Relaxed surfaces of Cu2InAlSe3S (P1)

Miller indices refer to the conventional cell with roughly a = 5.7 Å, b = 5.7 Å, c = 6.9 Å, alpha = 114.0°, beta = 114.0°, gamma = 90.2°. A slab's termination, or an adsorbate's site, needn't be the most stable one. Unless it was free, the lattice is the bulk crystal's, which may come from another functional.

A (11-1) slab (3 Al, 6 Cu, 3 In, 3 S and 9 Se atoms), relaxed in r2SCAN+rVV10 with the first 8 atoms held:
24
Lattice="6.8474 0 0 -2.2661 6.4662 0 0 0 24.4078" pbc="T T F"
Se 0.031 2.398 11.123
Al 6.829 0.001 11.214
Cu 2.302 3.202 11.385
Se 2.324 5.633 11.393
Cu 3.393 0.161 13.239
In 5.652 3.226 13.239
Se -1.149 5.819 13.233
S 3.284 2.416 13.285
Se -0.07 2.335 7.025
Se 2.226 5.618 7.15
Al 1.745 3.425 7.91
Cu 6.533 0.181 7.951
Cu -0.894 3.339 9.022
In 3.362 0.085 9.278
Se 3.496 2.656 9.317
S -1.232 5.606 9.385
Se 2.411 5.659 15.085
Al 2.301 3.264 15.175
Se 0.075 2.341 15.324
Cu -2.063 6.31 15.473
Cu 5.447 3.636 16.612
In 2.9 0.136 16.669
Se 3.366 2.608 17.193
S -1.365 5.622 17.495

A (01-1) slab (3 Al, 6 Cu, 3 In, 3 S and 9 Se atoms), relaxed in r2SCAN+rVV10 with the first 10 atoms held:
24
Lattice="5.5941 0 0 2.7858 6.2599 0 0 0 28.7943" pbc="T T F"
Cu 2.792 2.705 11.628
Se 4.007 0.683 12.168
Al 5.457 5.078 12.875
Se 6.98 3.32 13.491
In 5.474 1.329 14.193
Se 4.182 5.594 14.837
Cu 2.77 3.72 15.469
S 4.064 1.977 16.158
Cu 2.779 0.18 16.626
Se 6.78 4.417 17.166
Se 3.922 3.287 7.216
Se 7.103 5.845 8.353
Al 3.119 1.584 8.515
In 5.502 3.987 9.096
Se 1.28 1.881 9.922
Cu 8.304 6.153 10.444
S 4.105 4.493 11.144
Al 5.419 2.593 17.881
Se 1.284 0.755 18.453
In 2.515 5.076 19.32
Se 4.057 2.996 19.83
Cu 2.949 0.741 20.094
Cu 5.563 4.415 20.756
S 7.023 5.803 21.404

A (001) slab (6 Al, 12 Cu, 6 In, 6 S and 18 Se atoms), relaxed in r2SCAN+rVV10 with the first 24 atoms held:
48
Lattice="7.9063 0 0 0.0085 7.9246 0 0 0 31.1729" pbc="T T F"
S 5.898 0.09 11.364
Se 5.85 3.842 11.368
S 1.949 4.053 11.364
Se 1.901 7.804 11.368
Cu 5.861 1.867 12.757
In 1.909 2.023 12.829
Cu 1.912 5.83 12.757
In 5.867 5.985 12.829
Se 4.024 1.989 14.318
Se 7.707 1.991 14.319
Se 0.075 5.951 14.318
Se 3.758 5.953 14.319
Cu 0.068 0.022 15.706
Al 3.849 0.014 15.664
Cu 4.025 3.984 15.706
Al 7.806 3.976 15.664
S 1.974 0.094 16.951
Se 1.926 3.846 16.955
S 5.931 4.056 16.951
Se 5.883 7.808 16.955
Cu 1.937 1.871 18.344
Cu 5.894 5.833 18.344
In 5.891 2.026 18.416
In 1.942 5.989 18.416
In 5.715 3.456 6.804
Se 7.519 1.888 8.58
Cu 1.787 2.323 8.6
Se 3.996 2.054 8.681
Se 7.152 5.876 8.726
Se 4.624 5.968 8.696
Cu 0.046 3.901 10.002
Al 7.709 7.92 10.019
Al 3.893 3.983 10.065
Cu 4.004 7.871 10.077
Se 0.116 2.182 19.834
Se 3.795 1.906 19.936
Se 4.044 5.878 19.932
Se 7.722 6.13 19.882
Al 7.821 0.288 21.245
Al 3.857 3.902 21.333
Cu 0.154 4.092 21.338
Cu 3.778 7.832 21.421
S 5.899 0.096 22.464
S 2.043 3.779 22.634
Se 5.861 3.614 22.704
Cu 1.707 5.894 22.685
Se 1.761 0.215 22.755
In 6.945 5.879 22.941

A (100) slab (4 Al, 8 Cu, 4 In, 4 S and 12 Se atoms), relaxed in r2SCAN+rVV10 with the first 12 atoms held:
32
Lattice="5.6001 0 0 -2.7705 6.2402 0 0 0 33.6887" pbc="T T F"
Cu -0.137 6.111 13.368
S -1.368 4.294 13.895
Al -0.1 2.524 14.56
Se 4.025 0.727 15.154
In 2.767 4.978 15.806
Se 1.239 3.001 16.501
Cu 2.821 1.265 17.187
Se -1.362 5.635 17.831
Cu -0.15 3.62 18.376
S 4.219 1.802 18.904
Al 5.487 0.033 19.569
Se 1.242 4.476 20.163
Se 1.065 4.372 7.454
Cu 2.757 5.701 8.122
Cu 2.279 2.799 8.681
S 1.53 0.649 8.934
Al 0.019 5.024 9.46
Se 4.067 3.266 10.14
In -0.068 1.236 10.809
Se 1.256 5.487 11.496
Cu 2.842 3.759 12.169
Se 1.422 1.891 12.823
In 2.778 2.505 20.82
Se 1.234 0.538 21.51
Cu 0.012 5.019 22.217
Se -1.378 3.123 22.865
Cu -0.007 1.197 23.508
S 1.533 5.571 23.822
Al 2.696 3.741 24.646
In -0.427 6.071 25.207
Se 1.179 2.062 25.405
Se -1.61 4.305 26.518

A (01-1) slab (5 Al, 10 Cu, 5 In, 5 S and 15 Se atoms), relaxed in r2SCAN+rVV10 with the first 16 atoms held:
40
Lattice="5.5941 0 0 2.7858 6.2599 0 0 0 38.6991" pbc="T T F"
Al 5.445 2.553 14.573
Se 1.373 0.795 15.189
In 2.652 5.063 15.891
Se 4.169 3.069 16.534
Cu 2.757 1.195 17.166
S 6.837 5.711 17.855
Cu 5.552 3.914 18.324
Se 1.173 1.891 18.864
Al 5.432 0.027 19.571
Se 4.146 4.529 20.187
In 2.639 2.538 20.889
Se 4.156 0.543 21.533
Cu 5.529 4.929 22.165
S 6.824 3.186 22.854
Cu 5.539 1.389 23.322
Se 3.946 5.626 23.862
S 4.41 4.433 7.604
Cu 2.78 5.713 8.11
Cu 3.056 3.121 8.721
Se 3.884 0.778 8.836
Al 5.386 5.08 9.491
Se 6.928 3.352 10.251
In 5.444 1.306 10.869
Se 4.179 5.603 11.526
Cu 2.778 3.729 12.185
S 4.064 1.975 12.849
Cu 2.771 0.183 13.319
Se 6.776 4.424 13.87
Al 2.611 3.763 24.576
Se 4.133 1.998 25.18
In 2.611 0.022 25.896
Se 6.92 4.291 26.536
Cu 5.506 2.412 27.192
S 1.212 0.649 27.859
Cu 2.623 5.179 28.401
Se 3.839 3.092 28.802
Al 2.585 1.157 29.635
In 5.807 3.554 30.336
Se 6.965 5.8 30.351
Se 1.377 1.723 31.563

A (010) slab (4 Al, 8 Cu, 4 In, 4 S and 12 Se atoms), relaxed in r2SCAN+rVV10 with the first 12 atoms held:
32
Lattice="5.5941 0 0 2.7728 6.2392 0 0 0 33.9411" pbc="T T F"
S 1.278 2.002 13.536
Al 2.659 3.721 14.101
Se 6.978 5.602 14.862
Cu 5.588 1.302 15.256
Se 4.181 3.163 15.878
Cu 5.565 4.986 16.742
Se 1.209 0.524 17.2
In 2.675 2.533 17.894
S 6.859 4.495 18.551
Al 8.24 6.214 19.116
Se 4.192 1.855 19.877
Cu 5.575 3.794 20.27
Se 3.904 1.816 7.098
In 5.049 3.608 8.399
S 4.022 5.806 8.396
Al 2.693 1.179 9.003
Se 1.466 3.109 9.884
Cu 2.855 5.08 10.179
Se 4.198 0.667 10.847
Cu 5.581 2.5 11.709
Se 4.002 4.286 12.185
In 2.706 0.055 12.871
Se 4.164 5.65 20.894
Cu 2.75 1.247 21.745
Se 6.791 3.03 22.231
In 2.695 5.005 22.937
S 4.121 0.78 23.496
Al 5.525 2.456 24.222
Cu 2.47 0.603 24.912
Se 4.33 4.463 24.9
Cu 2.644 3.133 25.647
Se 0.956 1.764 26.234
